Relaxed structures from a DFT study of these cases:
- the reaction N-H* + HfCl4 → N-HfCl3* + HCl at a full inhibitor layer of acetylacetone (enol) (bound by Hacac + NH2* → C5H7O2* + NH3; 3.4 per nm²), less one molecule per cell, on amorphous Si3N4 with 4.3 NH2 and 4.3 NH per nm²
- HfCl4 adsorbed on a full inhibitor layer of acetylacetone (enol) (bound by Hacac + NH2* → C5H7O2* + NH3; 3.4 per nm²), less one molecule per cell, on amorphous Si3N4 with 4.3 NH2 and 4.3 NH per nm²
- the reaction N-H* + HfCl4 → N-HfCl3* + HCl at a full inhibitor layer of acetylacetone (enol) (bound by Hacac + NH2* → C5H7O2* + NH3; 3.4 per nm²) on amorphous Si3N4 with 4.3 NH2 and 4.3 NH per nm²
- the reaction [C5H7O2]* + HfCl4 → Cl* + [C5H7O2]HfCl3 at a full inhibitor layer of acetylacetone (enol) (bound by Hacac + NH2* → C5H7O2* + NH3; 3.4 per nm²), less one molecule per cell, on amorphous Si3N4 with 4.3 NH2 and 4.3 NH per nm²
- HfCl4 adsorbed on a full inhibitor layer of acetylacetone (enol) (bound by Hacac + NH2* → C5H7O2* + NH3; 3.4 per nm²) on amorphous Si3N4 with 4.3 NH2 and 4.3 NH per nm²
- the reaction [C5H7O2]* + HfCl4 → Cl* + [C5H7O2]HfCl3 at a full inhibitor layer of acetylacetone (enol) (bound by Hacac + NH2* → C5H7O2* + NH3; 3.4 per nm²) on amorphous Si3N4 with 4.3 NH2 and 4.3 NH per nm²

They can include metastable forms and reference structures, such as a clean host or a free molecule. Learned potentials proposed many of the starting structures, and made any amorphous part.

A slab (C20Cl4H48HfN42O8Si31), relaxed in r2SCAN+rVV10 with the first 39 atoms held:
154
Lattice="10.7284 0 0 0.5929 10.8538 0 0 0 30" pbc="T T F"
H 2.188 4.547 6
H 5.754 2.33 6.18
H 10.494 4.261 6.169
H 3.997 7.335 6.398
H 6.981 8.052 6.418
H 3.483 2.948 6.589
H 6.258 10.457 6.727
H 5.228 4.859 6.786
Si 1.007 4.577 6.898
H 1.956 8.568 7.009
H 10.335 1.802 7.178
N 3.734 6.919 7.282
Si 5.192 1.868 7.478
N 3.711 2.662 7.536
N 8.811 6.255 7.483
H 2.967 10.382 7.474
N 5.474 0.144 7.553
H 8.732 0.884 7.606
H 11.187 8.916 7.608
N 0.959 6.191 7.706
Si 7.428 7.49 7.714
N 8.138 0.096 7.828
Si 4.791 5.75 7.882
Si 2.231 7.385 7.867
N 10.335 8.554 8.019
N 1.193 3.546 8.275
Si 10.277 6.88 8.401
N 3.258 10.443 8.433
Si 10.619 2.415 8.501
N 6.178 6.616 8.522
Si 6.697 0.455 8.707
N 6.376 2.136 8.839
Si 2.889 3.427 8.774
Si 9.291 9.658 8.783
Si 8.696 4.95 8.914
N 7.897 8.588 8.904
N 9.094 3.269 8.985
N 3.942 4.813 9.137
N 2.371 7.853 9.543
N 0.545 1.132 9.55
Si 2.266 0.798 9.612
Si 3.49 9.263 9.635
Si 7.495 3.025 9.836
N 9.794 5.968 9.785
N 7.276 4.739 9.897
N 3.067 2.275 10.007
N 4.988 8.639 10.016
Si 6.647 8.92 10.043
Si 6.428 6.201 10.216
N 7.116 10.531 10.346
N 9.661 10.512 10.314
Si 3.932 5.1 10.825
N 3.432 10.57 10.803
Si 10.544 0.252 10.889
Si 1.969 7.077 11.111
N 7.05 7.587 11.093
N 5.016 6.293 11.243
N 2.316 5.346 11.329
N 7.776 2.43 11.444
Si 10.027 5.756 11.447
Si 8.442 10.344 11.514
Si 3.669 2.455 11.619
N 4.659 3.796 11.6
Si 4.713 7.956 11.633
N 0.98 9.683 11.637
N 11.109 7.057 11.742
N 10.518 4.109 11.77
N 3.044 7.992 12.142
N 4.756 1.271 12.195
N 10.51 1.362 12.245
Si 9.434 2.767 12.269
Si 1.415 4.235 12.346
Si 4.402 10.701 12.251
Si 10.655 8.568 12.437
N 8.973 8.863 12.371
Si 6.454 1.724 12.527
H 5.096 4.065 12.471
N 8.73 6.032 12.531
Si 7.932 7.516 12.526
N 2.231 2.715 12.602
N 5.302 9.284 12.596
N 7.42 0.39 12.915
Si 2.163 9.348 12.871
Si 1.289 1.372 13.183
H 8.528 5.282 13.188
N 2.958 10.836 13.304
H 5.318 9.08 13.601
O 6.223 2.854 13.731
H 7.727 10.651 13.686
N 9.038 3.229 13.847
H 3.576 6.053 13.812
O 1.153 4.844 13.9
O 6.999 7.589 13.91
N 0.884 8.772 13.89
H 3.772 4.327 14.196
H 8.563 2.567 14.441
H 9.731 3.723 14.408
H 6.187 5.224 14.447
C 3.415 5.289 14.578
H 1.02 8.055 14.592
H 9.585 0.191 14.71
O 0.756 1.596 14.755
C 1.972 5.16 14.904
O 5.636 0.267 15.047
C 6.327 3.169 15.019
O 4.412 8.2 15.016
H 9.349 8.407 15.029
H 9.238 6.652 15.117
C 7.362 7.679 15.202
H 3.399 1.393 15.27
C 6.585 4.615 15.258
H 7.666 4.777 15.309
H 3.989 5.555 15.459
C 8.815 7.581 15.507
C 9.193 0.232 15.722
H 8.92 10.438 15.834
C 1.379 1.241 15.878
H 8.881 1.265 15.916
H 2.726 2.861 15.992
O 9.992 4.632 16.045
C 5.936 0.9 16.065
C 2.75 1.77 16.066
C 6.243 2.31 16.071
C 5.013 8.022 16.078
H 6.165 4.941 16.207
C 1.525 5.336 16.177
C 6.445 7.831 16.191
H 8.992 7.63 16.58
C 10.927 5.08 16.711
C 0.773 0.452 16.815
C 10.79 10.748 16.76
H 2.273 5.649 16.895
H 3.162 1.485 17.031
H 6.399 2.767 17.04
H 6.847 7.811 17.196
H 3.213 8.279 17.218
H 7.121 10.146 17.344
C 5.949 0.213 17.408
C 4.247 7.978 17.375
H 1.347 0.212 17.702
O 10.41 9.977 17.686
H 5.519 10.771 17.655
H 4.268 6.962 17.784
H 4.711 8.609 18.136
H 6.344 0.836 18.208
C 10.75 5.361 18.178
H 0.413 6.347 18.442
H 9.702 5.284 18.455
H 0.595 4.633 18.761
Cl 8.41 8.277 19.362
Cl 9.256 1.251 19.66
Cl 1.592 8.763 19.773
Hf 10.185 9.764 19.804
Cl 9.977 9.722 22.132

A slab (C20Cl4H48HfN42O8Si31), relaxed in r2SCAN+rVV10 with the first 39 atoms held:
154
Lattice="10.7284 0 0 0.5929 10.8538 0 0 0 30" pbc="T T F"
H 2.188 4.547 6
H 5.754 2.33 6.18
H 10.494 4.261 6.169
H 3.997 7.335 6.398
H 6.981 8.052 6.417
H 3.483 2.948 6.589
H 6.258 10.457 6.727
H 5.228 4.859 6.786
Si 1.007 4.577 6.898
H 1.956 8.568 7.009
H 10.335 1.802 7.178
N 3.734 6.919 7.282
Si 5.192 1.868 7.478
N 3.711 2.662 7.536
N 8.811 6.255 7.483
H 2.967 10.382 7.474
N 5.474 0.144 7.553
H 8.732 0.884 7.606
H 11.187 8.916 7.608
N 0.959 6.191 7.706
Si 7.428 7.49 7.714
N 8.138 0.096 7.828
Si 4.791 5.75 7.882
Si 2.231 7.385 7.867
N 10.335 8.554 8.019
N 1.193 3.546 8.275
Si 10.277 6.88 8.401
N 3.258 10.443 8.433
Si 10.619 2.415 8.501
N 6.178 6.616 8.522
Si 6.697 0.455 8.707
N 6.376 2.136 8.839
Si 2.889 3.427 8.774
Si 9.291 9.658 8.783
Si 8.696 4.95 8.914
N 7.897 8.588 8.904
N 9.094 3.269 8.985
N 3.942 4.813 9.137
N 2.371 7.853 9.543
N 0.548 1.133 9.546
Si 2.269 0.798 9.612
Si 3.49 9.263 9.636
Si 7.496 3.025 9.836
N 9.794 5.968 9.786
N 7.275 4.738 9.897
N 3.068 2.275 10.007
N 4.989 8.641 10.019
Si 6.648 8.92 10.045
Si 6.427 6.2 10.216
N 7.118 10.531 10.349
N 9.663 10.515 10.308
Si 3.93 5.101 10.825
N 3.435 10.571 10.804
Si 10.547 0.251 10.882
Si 1.966 7.077 11.111
N 7.045 7.587 11.096
N 5.014 6.292 11.243
N 2.314 5.345 11.329
N 7.778 2.425 11.44
Si 10.025 5.753 11.449
Si 8.449 10.347 11.51
Si 3.674 2.454 11.618
N 4.658 3.796 11.596
Si 4.713 7.955 11.634
N 0.983 9.677 11.621
N 11.109 7.053 11.747
N 10.513 4.106 11.772
N 3.044 7.993 12.144
N 4.761 1.27 12.192
N 10.513 1.356 12.239
Si 9.432 2.758 12.271
Si 1.411 4.235 12.344
Si 4.406 10.7 12.255
Si 10.655 8.571 12.431
N 8.975 8.861 12.356
Si 6.461 1.717 12.532
H 5.126 4.058 12.453
N 8.724 6.03 12.528
Si 7.935 7.519 12.524
N 2.231 2.716 12.599
N 5.295 9.278 12.607
N 7.445 0.393 12.916
Si 2.16 9.355 12.861
Si 1.285 1.373 13.176
H 8.523 5.289 13.194
N 2.955 10.839 13.303
H 5.326 9.083 13.614
O 6.244 2.878 13.708
H 7.766 10.654 13.692
N 9.04 3.198 13.856
O 1.143 4.842 13.898
H 3.489 6.253 13.877
O 7.027 7.605 13.927
N 0.881 8.791 13.882
H 3.769 4.515 14.059
H 9.719 3.719 14.409
H 8.598 2.514 14.451
H 6.184 5.241 14.479
C 3.38 5.406 14.56
H 1.004 8.092 14.603
O 0.727 1.621 14.743
O 5.596 0.286 14.923
C 1.95 5.194 14.9
C 6.294 3.173 15.005
H 9.375 6.828 14.961
H 9.363 8.592 15.048
O 4.488 8.229 15.126
H 3.009 2.848 15.236
C 7.439 7.714 15.203
H 9.585 0.461 15.29
H 3.35 1.134 15.331
C 6.581 4.608 15.273
H 7.666 4.75 15.31
H 3.969 5.6 15.45
C 8.905 7.683 15.453
C 2.834 1.956 15.836
C 1.395 1.622 15.886
C 5.735 0.914 15.978
C 6.11 2.306 16.037
O 9.961 4.667 16.013
H 6.18 4.92 16.235
C 1.497 5.353 16.174
C 6.558 7.844 16.227
C 5.12 7.996 16.159
C 9.189 0.563 16.295
H 8.493 1.412 16.329
H 9.115 7.641 16.519
H 9.216 10.53 16.588
C 10.894 5.095 16.693
H 3.25 2.093 16.831
H 2.239 5.673 16.895
H 6.2 2.741 17.024
C 0.8 1.307 17.081
H 6.995 7.832 17.218
H 5.079 10.589 17.229
C 5.452 0.239 17.293
C 10.224 0.823 17.328
H 3.357 8.166 17.371
C 4.393 7.845 17.473
H 6.789 10.308 17.462
H 4.416 6.794 17.781
H 1.416 1.408 17.965
H 5.462 0.919 18.142
C 10.694 5.375 18.159
H 4.888 8.401 18.272
H 10.893 6.428 18.377
O 9.914 0.602 18.536
H 9.678 5.125 18.453
H 0.671 4.793 18.757
Cl 9.011 8.918 18.946
Cl 7.758 2.444 19.281
Hf 8.406 0.245 19.956
Cl 6.868 10.681 20.874
Cl 9.768 0.296 21.817

A slab (C20Cl4H48HfN42O8Si31), relaxed in r2SCAN+rVV10 with the first 39 atoms held:
154
Lattice="10.7284 0 0 0.5929 10.8538 0 0 0 30" pbc="T T F"
H 2.188 4.547 6
H 5.754 2.33 6.18
H 10.494 4.261 6.169
H 3.997 7.335 6.398
H 6.981 8.052 6.418
H 3.483 2.948 6.589
H 6.258 10.457 6.727
H 5.228 4.859 6.786
Si 1.007 4.577 6.898
H 1.956 8.568 7.009
H 10.335 1.802 7.178
N 3.734 6.919 7.282
Si 5.192 1.868 7.478
N 3.711 2.662 7.536
N 8.811 6.255 7.483
H 2.967 10.382 7.474
N 5.474 0.144 7.553
H 8.732 0.884 7.606
H 11.187 8.916 7.608
N 0.959 6.191 7.706
Si 7.428 7.49 7.714
N 8.138 0.096 7.828
Si 4.791 5.75 7.882
Si 2.231 7.385 7.867
N 10.335 8.554 8.019
N 1.193 3.546 8.275
Si 10.277 6.88 8.401
N 3.258 10.443 8.433
Si 10.619 2.415 8.501
N 6.178 6.616 8.522
Si 6.697 0.455 8.707
N 6.376 2.136 8.839
Si 2.889 3.427 8.774
Si 9.291 9.658 8.783
Si 8.696 4.95 8.914
N 7.897 8.588 8.904
N 9.094 3.269 8.985
N 3.942 4.813 9.137
N 2.371 7.853 9.543
Si 2.266 0.798 9.612
N 0.544 1.132 9.55
Si 3.49 9.263 9.635
Si 7.495 3.025 9.837
N 9.795 5.968 9.785
N 7.276 4.738 9.897
N 3.068 2.274 10.007
N 4.989 8.639 10.016
Si 6.648 8.92 10.044
Si 6.429 6.201 10.216
N 7.116 10.531 10.347
N 9.66 10.512 10.315
Si 3.932 5.101 10.825
N 3.432 10.571 10.802
Si 10.544 0.252 10.89
Si 1.968 7.077 11.111
N 7.053 7.586 11.092
N 5.016 6.293 11.243
N 2.316 5.346 11.33
N 7.776 2.429 11.444
Si 10.027 5.756 11.448
Si 8.441 10.345 11.515
Si 3.669 2.455 11.619
N 4.659 3.795 11.599
Si 4.712 7.956 11.633
N 0.98 9.683 11.638
N 11.109 7.057 11.741
N 10.519 4.109 11.77
N 3.044 7.992 12.142
N 4.756 1.271 12.197
N 10.51 1.362 12.246
Si 9.434 2.767 12.27
Si 1.415 4.235 12.347
Si 4.402 10.701 12.25
Si 10.655 8.568 12.437
N 8.973 8.864 12.372
Si 6.454 1.726 12.528
H 5.096 4.064 12.471
N 8.731 6.032 12.532
Si 7.933 7.517 12.526
N 2.231 2.715 12.601
N 5.303 9.285 12.593
N 7.417 0.39 12.918
Si 2.163 9.347 12.872
Si 1.289 1.372 13.184
H 8.529 5.283 13.189
N 2.959 10.835 13.303
H 5.318 9.076 13.597
O 6.22 2.854 13.73
H 7.729 10.651 13.691
N 9.036 3.23 13.847
H 3.583 6.038 13.827
O 1.153 4.843 13.901
O 6.999 7.591 13.91
N 0.884 8.77 13.89
H 3.768 4.309 14.203
H 8.549 2.575 14.439
H 9.727 3.724 14.411
H 6.167 5.236 14.425
C 3.415 5.272 14.587
H 1.019 8.054 14.593
H 9.587 0.167 14.719
O 0.763 1.597 14.758
C 1.971 5.149 14.909
C 6.323 3.187 15.015
O 4.411 8.174 14.981
H 9.339 8.416 15.042
O 5.656 0.27 15.093
H 9.235 6.66 15.125
H 3.408 1.437 15.231
C 6.581 4.636 15.235
C 7.356 7.68 15.203
H 7.662 4.799 15.265
H 3.988 5.53 15.472
C 8.807 7.587 15.515
C 9.204 0.235 15.734
C 1.397 1.23 15.872
H 8.919 1.278 15.909
H 8.921 10.459 15.869
O 9.984 4.635 16.041
C 5.978 0.921 16.091
C 2.769 1.757 16.058
C 6.244 2.341 16.075
H 2.733 2.85 16.052
C 5.002 8.033 16.054
H 6.176 4.969 16.188
C 1.522 5.318 16.184
C 6.431 7.833 16.185
H 8.979 7.635 16.59
C 10.923 5.065 16.713
C 0.795 0.439 16.81
C 10.807 10.747 16.767
H 2.272 5.62 16.905
H 3.201 1.418 16.996
H 6.405 2.808 17.04
H 3.175 8.271 17.149
H 6.825 7.816 17.194
C 4.226 8.069 17.344
C 6.086 0.274 17.448
H 6.7 10.047 17.354
H 1.376 0.187 17.688
O 10.429 9.98 17.697
H 4.326 7.119 17.88
H 6.973 0.623 17.981
H 4.626 8.831 18.019
H 5.227 0.565 18.061
C 10.746 5.324 18.184
H 9.696 5.256 18.456
H 0.42 6.301 18.466
H 0.58 4.579 18.756
Cl 8.474 8.259 19.377
Cl 9.328 1.229 19.717
Cl 1.686 8.791 19.726
Hf 10.257 9.74 19.817
Cl 10.091 9.65 22.146

A slab (C20H48N42O8Si31), relaxed in r2SCAN+rVV10 with the first 39 atoms held:
149
Lattice="10.7284 0 0 0.5929 10.8538 0 0 0 27.5" pbc="T T F"
H 2.188 4.547 6
H 5.754 2.33 6.18
H 10.494 4.261 6.169
H 3.997 7.335 6.398
H 6.981 8.052 6.417
H 3.483 2.948 6.589
H 6.258 10.457 6.727
H 5.228 4.859 6.786
Si 1.007 4.577 6.898
H 1.956 8.568 7.009
H 10.335 1.802 7.178
N 3.734 6.919 7.282
Si 5.192 1.868 7.478
N 3.711 2.662 7.536
N 8.811 6.255 7.483
H 2.967 10.382 7.474
N 5.474 0.144 7.553
H 8.732 0.884 7.605
H 11.187 8.916 7.608
N 0.959 6.191 7.706
Si 7.428 7.49 7.714
N 8.138 0.096 7.828
Si 4.791 5.75 7.882
Si 2.231 7.385 7.867
N 10.335 8.554 8.019
N 1.193 3.546 8.275
Si 10.277 6.88 8.401
N 3.258 10.443 8.433
Si 10.619 2.415 8.501
N 6.178 6.616 8.522
Si 6.697 0.455 8.707
N 6.376 2.136 8.839
Si 2.889 3.427 8.774
Si 9.291 9.658 8.783
Si 8.696 4.95 8.914
N 7.897 8.588 8.904
N 9.094 3.269 8.985
N 3.942 4.813 9.137
N 2.371 7.853 9.543
Si 2.266 0.798 9.612
N 0.546 1.133 9.55
Si 3.489 9.264 9.635
Si 7.496 3.026 9.838
N 9.794 5.967 9.787
N 7.275 4.738 9.896
N 3.07 2.273 10.004
N 4.987 8.638 10.017
Si 6.646 8.919 10.043
Si 6.427 6.199 10.216
N 7.116 10.531 10.348
N 9.661 10.515 10.312
Si 3.93 5.1 10.824
N 3.433 10.57 10.802
Si 10.546 0.252 10.89
Si 1.963 7.078 11.111
N 7.053 7.583 11.088
N 5.015 6.292 11.245
N 2.312 5.344 11.323
N 7.775 2.434 11.448
Si 10.023 5.754 11.45
Si 8.444 10.346 11.512
Si 3.667 2.453 11.618
N 4.656 3.795 11.599
Si 4.704 7.955 11.633
N 0.982 9.677 11.626
N 11.105 7.055 11.745
N 10.509 4.108 11.778
N 3.039 7.991 12.144
N 4.758 1.271 12.196
N 10.51 1.356 12.246
Si 9.436 2.757 12.281
Si 1.413 4.228 12.337
Si 4.399 10.702 12.254
Si 10.653 8.571 12.434
N 8.97 8.863 12.367
Si 6.456 1.723 12.526
H 5.088 4.065 12.472
N 8.723 6.032 12.536
Si 7.93 7.519 12.521
N 2.227 2.711 12.593
N 5.298 9.281 12.596
N 7.43 0.394 12.915
Si 2.159 9.353 12.87
Si 1.282 1.371 13.203
H 8.536 5.297 13.212
N 2.96 10.835 13.303
H 5.318 9.082 13.6
O 6.223 2.859 13.73
H 7.753 10.658 13.694
H 3.635 6.011 13.778
N 9.051 3.187 13.877
O 1.157 4.854 13.887
O 6.988 7.594 13.908
N 0.877 8.788 13.884
H 3.743 4.284 14.2
H 9.749 3.696 14.418
H 6.234 5.218 14.444
H 8.657 2.469 14.469
C 3.428 5.27 14.555
H 0.994 8.115 14.63
O 0.775 1.619 14.763
H 9.506 0.119 14.873
C 1.977 5.219 14.866
O 5.618 0.281 15.012
C 6.367 3.165 15.011
O 4.396 8.147 15.029
H 9.299 8.557 14.983
H 9.274 6.798 15.069
H 3.436 1.732 15.166
C 7.36 7.729 15.189
C 6.627 4.61 15.259
H 7.707 4.776 15.323
H 4.003 5.528 15.439
C 8.817 7.706 15.471
C 9.315 0.181 15.946
C 1.48 1.256 15.863
C 5.871 0.914 16.039
C 2.789 1.94 16.024
C 6.274 2.298 16.058
H 2.627 3.02 16.07
O 9.993 4.776 16.061
C 1.518 5.521 16.112
C 5.01 7.997 16.085
H 9.177 1.238 16.187
H 6.19 4.934 16.202
C 6.448 7.867 16.188
H 9.009 10.473 16.194
H 9.026 7.777 16.535
C 10.909 5.359 16.643
C 1.012 0.351 16.747
C 11.07 10.477 16.725
H 2.261 5.895 16.804
H 3.293 1.619 16.933
H 6.433 2.746 17.03
H 6.861 7.884 17.189
H 3.224 8.276 17.249
C 5.711 0.246 17.386
C 4.244 7.919 17.388
O 10.942 9.458 17.4
H 5.387 10.511 17.373
H 7.134 10.406 17.542
H 1.667 0.087 17.569
H 4.216 6.874 17.719
C 10.694 5.947 18.017
H 10.912 7.019 18.005
H 5.692 0.954 18.213
H 4.739 8.476 18.186
H 9.669 5.779 18.339
H 0.653 5.489 18.733

A slab (C20H48N42O8Si31), relaxed in r2SCAN+rVV10 with the first 39 atoms held:
149
Lattice="10.7284 0 0 0.5929 10.8538 0 0 0 27.5" pbc="T T F"
H 2.188 4.547 6
H 5.754 2.33 6.18
H 10.494 4.261 6.169
H 3.997 7.335 6.398
H 6.981 8.052 6.417
H 3.483 2.948 6.589
H 6.258 10.457 6.727
H 5.228 4.859 6.786
Si 1.007 4.577 6.898
H 1.956 8.568 7.009
H 10.335 1.802 7.178
N 3.734 6.919 7.282
Si 5.192 1.868 7.478
N 3.711 2.662 7.536
N 8.811 6.255 7.483
H 2.967 10.382 7.474
N 5.474 0.144 7.553
H 8.732 0.884 7.605
H 11.187 8.916 7.608
N 0.959 6.191 7.706
Si 7.428 7.49 7.714
N 8.138 0.096 7.828
Si 4.791 5.75 7.882
Si 2.231 7.385 7.867
N 10.335 8.554 8.019
N 1.193 3.546 8.275
Si 10.277 6.88 8.401
N 3.258 10.443 8.433
Si 10.619 2.415 8.501
N 6.178 6.616 8.522
Si 6.697 0.455 8.707
N 6.376 2.136 8.839
Si 2.889 3.427 8.774
Si 9.291 9.658 8.783
Si 8.696 4.95 8.914
N 7.897 8.588 8.904
N 9.094 3.269 8.985
N 3.942 4.813 9.137
N 2.371 7.853 9.543
N 0.545 1.133 9.549
Si 2.266 0.798 9.612
Si 3.489 9.265 9.636
Si 7.496 3.026 9.837
N 9.793 5.968 9.787
N 7.275 4.739 9.896
N 3.07 2.273 10.004
N 4.988 8.639 10.016
Si 6.647 8.92 10.043
Si 6.427 6.2 10.215
N 7.116 10.532 10.348
N 9.662 10.513 10.313
Si 3.93 5.1 10.824
N 3.432 10.571 10.802
Si 10.547 0.252 10.891
Si 1.964 7.078 11.111
N 7.053 7.585 11.089
N 5.015 6.292 11.245
N 2.313 5.344 11.323
N 7.776 2.434 11.447
Si 10.023 5.755 11.451
Si 8.445 10.346 11.512
Si 3.667 2.453 11.618
N 4.658 3.795 11.598
Si 4.706 7.956 11.632
N 0.983 9.677 11.627
N 11.105 7.056 11.745
N 10.51 4.109 11.78
N 3.041 7.991 12.144
N 4.758 1.271 12.195
N 10.511 1.357 12.248
Si 9.436 2.758 12.282
Si 1.415 4.229 12.338
Si 4.399 10.702 12.254
Si 10.654 8.571 12.435
N 8.971 8.864 12.369
Si 6.456 1.722 12.525
H 5.088 4.065 12.472
N 8.724 6.032 12.536
Si 7.93 7.519 12.522
N 2.229 2.712 12.593
N 5.3 9.282 12.595
N 7.43 0.394 12.916
Si 2.16 9.353 12.872
Si 1.284 1.372 13.203
H 8.534 5.295 13.209
N 2.961 10.835 13.303
H 5.319 9.084 13.599
O 6.221 2.855 13.732
H 7.753 10.659 13.696
H 3.628 6.038 13.772
N 9.05 3.19 13.877
O 1.162 4.855 13.889
O 6.987 7.594 13.909
N 0.878 8.786 13.885
H 3.753 4.311 14.188
H 9.749 3.697 14.418
H 6.24 5.216 14.434
H 8.653 2.475 14.47
C 3.432 5.293 14.548
H 0.994 8.114 14.633
O 0.781 1.62 14.765
H 9.505 0.108 14.873
C 1.983 5.229 14.864
O 5.632 0.271 15.032
C 6.363 3.164 15.012
O 4.4 8.173 15.031
H 9.301 8.538 14.993
H 9.27 6.777 15.07
H 3.448 1.733 15.165
C 7.359 7.717 15.19
C 6.618 4.611 15.258
H 7.697 4.776 15.341
H 4.008 5.554 15.429
C 8.815 7.685 15.475
C 9.328 0.175 15.949
C 1.492 1.251 15.859
C 2.799 1.94 16.021
C 5.911 0.907 16.051
C 6.28 2.3 16.063
H 2.631 3.02 16.064
O 10.008 4.766 16.054
C 1.526 5.527 16.112
C 5.011 8.014 16.087
H 9.202 1.234 16.188
H 6.164 4.939 16.192
C 6.446 7.853 16.19
H 9.022 10.475 16.21
H 9.022 7.75 16.54
C 10.92 5.348 16.643
C 1.031 0.335 16.737
C 11.087 10.463 16.716
H 2.268 5.908 16.802
H 3.303 1.625 16.932
H 6.442 2.754 17.032
H 6.861 7.855 17.191
H 3.222 8.296 17.243
C 5.809 0.233 17.401
C 4.248 7.962 17.393
O 10.961 9.436 17.379
H 7.053 10.211 17.413
H 5.38 10.721 17.527
H 1.692 0.061 17.551
H 4.241 6.93 17.763
C 10.697 5.919 18.023
H 10.89 6.997 18.017
H 6.067 0.888 18.231
H 4.734 8.559 18.167
H 9.676 5.722 18.345
H 0.668 5.473 18.734

A slab (C20H48N42O8Si31), relaxed in r2SCAN+rVV10 with the first 39 atoms held:
149
Lattice="10.7284 0 0 0.5929 10.8538 0 0 0 27.5" pbc="T T F"
H 2.188 4.547 6
H 5.754 2.33 6.18
H 10.494 4.261 6.169
H 3.997 7.335 6.398
H 6.981 8.052 6.417
H 3.483 2.948 6.589
H 6.258 10.457 6.727
H 5.228 4.859 6.786
Si 1.007 4.577 6.898
H 1.956 8.568 7.009
H 10.335 1.802 7.178
N 3.734 6.919 7.282
Si 5.192 1.868 7.478
N 3.711 2.662 7.536
N 8.811 6.255 7.483
H 2.967 10.382 7.474
N 5.474 0.144 7.553
H 8.732 0.884 7.605
H 11.187 8.916 7.608
N 0.959 6.191 7.706
Si 7.428 7.49 7.714
N 8.138 0.096 7.828
Si 4.791 5.75 7.882
Si 2.231 7.385 7.867
N 10.335 8.554 8.019
N 1.193 3.546 8.275
Si 10.277 6.88 8.401
N 3.258 10.443 8.433
Si 10.619 2.415 8.501
N 6.178 6.616 8.522
Si 6.697 0.455 8.707
N 6.376 2.136 8.839
Si 2.889 3.427 8.774
Si 9.291 9.658 8.783
Si 8.696 4.95 8.914
N 7.897 8.588 8.904
N 9.094 3.269 8.985
N 3.942 4.813 9.137
N 2.371 7.853 9.543
N 0.534 1.127 9.549
Si 2.253 0.797 9.611
Si 3.483 9.262 9.633
Si 7.497 3.033 9.83
N 9.793 5.968 9.788
N 7.273 4.743 9.885
N 3.062 2.272 10.007
N 4.984 8.642 10.014
Si 6.643 8.921 10.043
Si 6.432 6.203 10.215
N 9.657 10.483 10.317
N 7.113 10.532 10.356
Si 3.942 5.089 10.825
N 3.408 10.563 10.803
Si 10.527 0.254 10.897
Si 1.972 7.068 11.109
N 7.048 7.591 11.099
N 5.02 6.287 11.24
N 2.327 5.338 11.321
N 7.77 2.467 11.439
Si 10.028 5.758 11.453
Si 8.441 10.291 11.523
Si 3.66 2.446 11.623
N 4.664 3.782 11.61
Si 4.705 7.948 11.624
N 0.389 7.051 11.742
N 0.974 9.693 11.661
N 10.532 4.121 11.786
N 3.042 7.988 12.138
N 4.75 1.253 12.18
N 10.486 1.375 12.236
Si 4.381 10.693 12.238
Si 9.429 2.79 12.29
Si 1.431 4.234 12.347
N 8.989 8.833 12.385
Si 6.468 1.704 12.464
H 5.086 4.057 12.488
N 8.727 6.023 12.538
Si 7.931 7.503 12.535
Si 10.667 8.555 12.451
N 2.225 2.702 12.607
N 5.281 9.277 12.594
N 7.342 0.317 12.877
Si 2.161 9.343 12.884
Si 1.259 1.369 13.202
H 8.532 5.263 13.194
N 2.955 10.838 13.322
H 5.286 9.05 13.588
H 3.729 5.941 13.728
H 7.802 0.172 13.771
O 6.306 2.747 13.756
N 9.023 3.319 13.852
O 1.242 4.874 13.901
O 6.986 7.575 13.929
N 0.899 8.741 13.901
H 3.858 4.23 14.201
H 9.756 3.793 14.376
H 8.555 2.689 14.487
C 3.545 5.224 14.532
H 1.05 8.005 14.579
O 0.646 1.655 14.705
H 4.743 0.898 14.818
C 2.098 5.181 14.872
O 4.346 8.204 15.01
C 6.09 2.516 15.068
H 9.278 6.951 15.069
H 9.277 8.725 15.095
C 7.342 7.853 15.186
H 6.365 0.429 15.32
O 8.862 0.569 15.366
H 4.146 5.506 15.392
C 5.581 1.177 15.459
H 6.807 4.428 15.45
C 8.797 7.83 15.505
H 2.931 0.805 15.933
C 6.391 3.536 15.908
C 0.923 1.396 15.978
H 2.719 2.55 16.023
C 4.998 8.343 16.047
O 10.082 4.915 16.057
C 1.673 5.441 16.14
C 6.429 8.165 16.153
C 2.335 1.596 16.394
C 9.329 0.576 16.504
H 5.287 1.188 16.506
H 8.957 7.816 16.582
C 0.335 5.314 16.68
C 10.687 0.966 16.834
H 2.447 5.731 16.84
H 6.851 8.335 17.136
H 3.237 8.908 17.124
C 4.294 8.742 17.324
H 8.113 10.619 17.33
C 6.286 3.533 17.361
H 2.46 1.549 17.475
H 7.823 5.001 17.63
C 8.478 0.144 17.678
H 6.198 5.648 17.716
H 4.741 9.651 17.736
H 0.256 0.858 17.87
O 5.829 2.623 18.046
C 6.818 4.794 18.007
C 10.933 5.69 18.142
H 4.411 7.963 18.084
H 8.297 0.996 18.339
H 0.654 6.667 18.338
H 9.586 10.235 18.268
H 9.886 5.694 18.438
H 0.744 4.963 18.755
H 6.82 4.691 19.09
